Relaxed point defects in Sc2MgO (R-3m)

Each is one defect in a periodic cell, named by the atoms that it adds and removes. Nearby atoms may have rearranged, and its site needn't be the most stable one. Unless it was free, the lattice is the bulk crystal's, which may come from another functional.

One interstitial O atom (Mg16O17Sc32), relaxed in r2SCAN with the lattice free:
65
Lattice="-6.4657 -3.733 -7.6679 0 -7.466 7.6679 -6.4657 3.733 7.6679" pbc="T T T"
Sc -6.463 -5.6 -5.162
Sc -8.096 -2.8 -5.076
Sc -4.831 -2.8 -5.076
O -6.463 -1.89 -3.852
Sc -6.463 -3.75 -2.604
O -6.463 -5.6 -1.749
Mg -8.115 -2.764 -0.005
Mg -4.811 -2.764 -0.005
Mg -6.463 -5.6 0.187
Sc -9.685 -7.46 2.598
Sc -6.463 -7.484 2.614
Sc -3.241 -7.46 2.598
Sc -11.321 -4.68 2.592
Sc -8.095 -4.657 2.614
Sc -4.831 -4.657 2.614
Sc -1.606 -4.68 2.592
Sc -9.688 -1.853 2.592
Sc -6.463 -1.879 2.598
Sc -3.238 -1.853 2.592
Sc -8.08 0.933 2.593
Sc -4.846 0.933 2.593
O -8.084 -6.536 3.808
O -4.842 -6.536 3.808
O -9.716 -3.722 3.816
O -6.463 -3.728 3.808
O -3.21 -3.722 3.816
O -11.353 -0.957 3.771
O -1.573 -0.957 3.771
O -8.076 -0.944 3.805
O -4.85 -0.944 3.805
Sc -8.075 -8.413 5.021
Sc -4.851 -8.413 5.021
Sc -9.706 -5.589 5.021
Sc -6.463 -5.6 5.012
Sc -3.22 -5.589 5.021
Sc -8.094 -2.797 5.021
Sc -4.832 -2.797 5.021
Sc -9.672 0.013 4.995
Sc -6.463 0.003 5.006
Sc -3.254 0.013 4.995
Sc -11.327 -2.792 5.064
Sc -1.599 -2.792 5.064
Mg -9.699 -7.468 7.64
Mg -6.463 -7.464 7.644
Mg -3.227 -7.468 7.64
Mg -8.078 -4.668 7.644
Mg -4.849 -4.668 7.644
Mg -6.463 -1.863 7.64
Mg -8.089 0.928 7.621
Mg -4.837 0.928 7.621
Mg -11.299 -4.715 7.663
Mg -1.628 -4.715 7.663
Mg -9.647 -1.854 7.663
Mg -3.279 -1.854 7.663
Sc -6.463 -3.733 10.26
O -6.463 0.047 11.439
O -9.704 -5.591 11.473
O -6.463 -5.6 11.458
O -3.223 -5.591 11.473
O -8.091 -2.798 11.473
O -4.835 -2.798 11.473
Sc -8.077 -4.668 12.673
Sc -4.849 -4.668 12.673
Sc -6.463 -1.894 12.663
Mg -6.463 -3.723 15.289
